Relaxed structures: Pd(001) on Ta2O5(100) (B-type pentoxide structure)

The metal film is strained to fit the substrate, and the learned potential PET-MAD placed it. DFT then relaxed the substrate's upper half and the film's two nearest planes, with the rest of the film rigid.

The substrate's slab alone (60 O and 24 Ta atoms), relaxed in r2SCAN+rVV10:
84
Lattice="0 5.5122 0 -14.5372 0 0 0 0 30.0472" pbc="T T F"
O -14.391 0.429 5.5
O -9.545 0.429 5.5
O -4.699 0.429 5.5
O -9.835 3.185 5.5
O -4.989 3.185 5.5
O -0.143 3.185 5.5
O -11.979 0.17 6.339
O -7.133 0.17 6.339
O -2.287 0.17 6.339
Ta -10.769 1.677 6.302
Ta -5.923 1.677 6.302
Ta -1.078 1.677 6.302
O -12.247 2.927 6.341
O -7.401 2.927 6.341
O -2.555 2.927 6.341
Ta -13.458 4.433 6.303
Ta -8.612 4.433 6.303
Ta -3.766 4.433 6.303
O -10.179 1.773 8.094
O -5.333 1.773 8.094
O -0.487 1.773 8.094
O -14.05 4.529 8.094
O -9.205 4.529 8.094
O -4.359 4.529 8.094
O -12.393 0.889 9.439
O -7.547 0.889 9.439
O -2.701 0.889 9.439
O -11.836 3.645 9.439
O -6.991 3.645 9.439
O -2.145 3.645 9.439
Ta -10.888 2.117 9.827
Ta -6.042 2.117 9.827
Ta -1.196 2.117 9.827
Ta -13.341 4.873 9.827
Ta -8.495 4.873 9.827
Ta -3.649 4.873 9.827
O -10.042 0.32 10.637
O -5.196 0.32 10.637
O -0.35 0.32 10.637
O -14.187 3.076 10.637
O -9.341 3.076 10.637
O -4.495 3.076 10.637
O -11.764 2.011 11.747
O -6.918 2.011 11.747
O -2.073 2.011 11.747
O -12.464 4.767 11.747
O -7.619 4.767 11.747
O -2.773 4.767 11.747
Ta -10.918 0.215 12.556
Ta -6.072 0.215 12.556
Ta -1.227 0.215 12.556
Ta -13.311 2.971 12.556
Ta -8.465 2.971 12.556
Ta -3.619 2.971 12.556
O -14.26 1.443 12.945
O -9.414 1.443 12.945
O -4.568 1.443 12.945
O -9.969 4.199 12.945
O -5.123 4.199 12.945
O -0.277 4.199 12.945
O -11.628 0.555 14.289
O -6.782 0.555 14.289
O -1.936 0.555 14.289
O -12.601 3.311 14.288
O -7.755 3.311 14.288
O -2.909 3.311 14.288
O -9.824 2.155 16.042
O -4.978 2.155 16.042
O -0.132 2.155 16.042
O -14.402 4.912 16.042
O -9.556 4.912 16.042
O -4.71 4.912 16.042
Ta -11.035 0.65 16.079
Ta -6.189 0.65 16.079
Ta -1.344 0.65 16.079
Ta -13.192 3.406 16.079
Ta -8.346 3.406 16.079
Ta -3.5 3.406 16.079
O -12.258 1.897 16.882
O -7.412 1.897 16.882
O -2.566 1.897 16.882
O -11.968 4.653 16.882
O -7.122 4.653 16.882
O -2.276 4.653 16.882

The strained film alone (40 Pd atoms), relaxed in r2SCAN+rVV10:
40
Lattice="0 5.5122 0 -14.5372 0 0 0 0 30.0472" pbc="T T F"
Pd -11.812 0.35 19.033
Pd -8.905 0.35 19.033
Pd -5.997 0.35 19.033
Pd -3.09 0.35 19.033
Pd -0.182 0.35 19.033
Pd -11.812 3.107 19.033
Pd -8.905 3.107 19.033
Pd -5.997 3.107 19.033
Pd -3.09 3.107 19.033
Pd -0.182 3.107 19.033
Pd -13.268 1.727 20.873
Pd -10.361 1.727 20.873
Pd -7.453 1.727 20.873
Pd -4.546 1.727 20.873
Pd -1.638 1.727 20.873
Pd -13.268 4.483 20.873
Pd -10.361 4.483 20.873
Pd -7.453 4.483 20.873
Pd -4.546 4.483 20.873
Pd -1.638 4.483 20.873
Pd -11.815 0.349 22.725
Pd -8.908 0.349 22.725
Pd -6 0.349 22.725
Pd -3.093 0.349 22.725
Pd -0.185 0.349 22.725
Pd -11.815 3.105 22.725
Pd -8.908 3.105 22.725
Pd -6 3.105 22.725
Pd -3.093 3.105 22.725
Pd -0.185 3.105 22.725
Pd -13.269 1.727 24.67
Pd -10.361 1.727 24.67
Pd -7.454 1.727 24.67
Pd -4.547 1.727 24.67
Pd -1.639 1.727 24.67
Pd -13.269 4.483 24.67
Pd -10.361 4.483 24.67
Pd -7.454 4.483 24.67
Pd -4.547 4.483 24.67
Pd -1.639 4.483 24.67
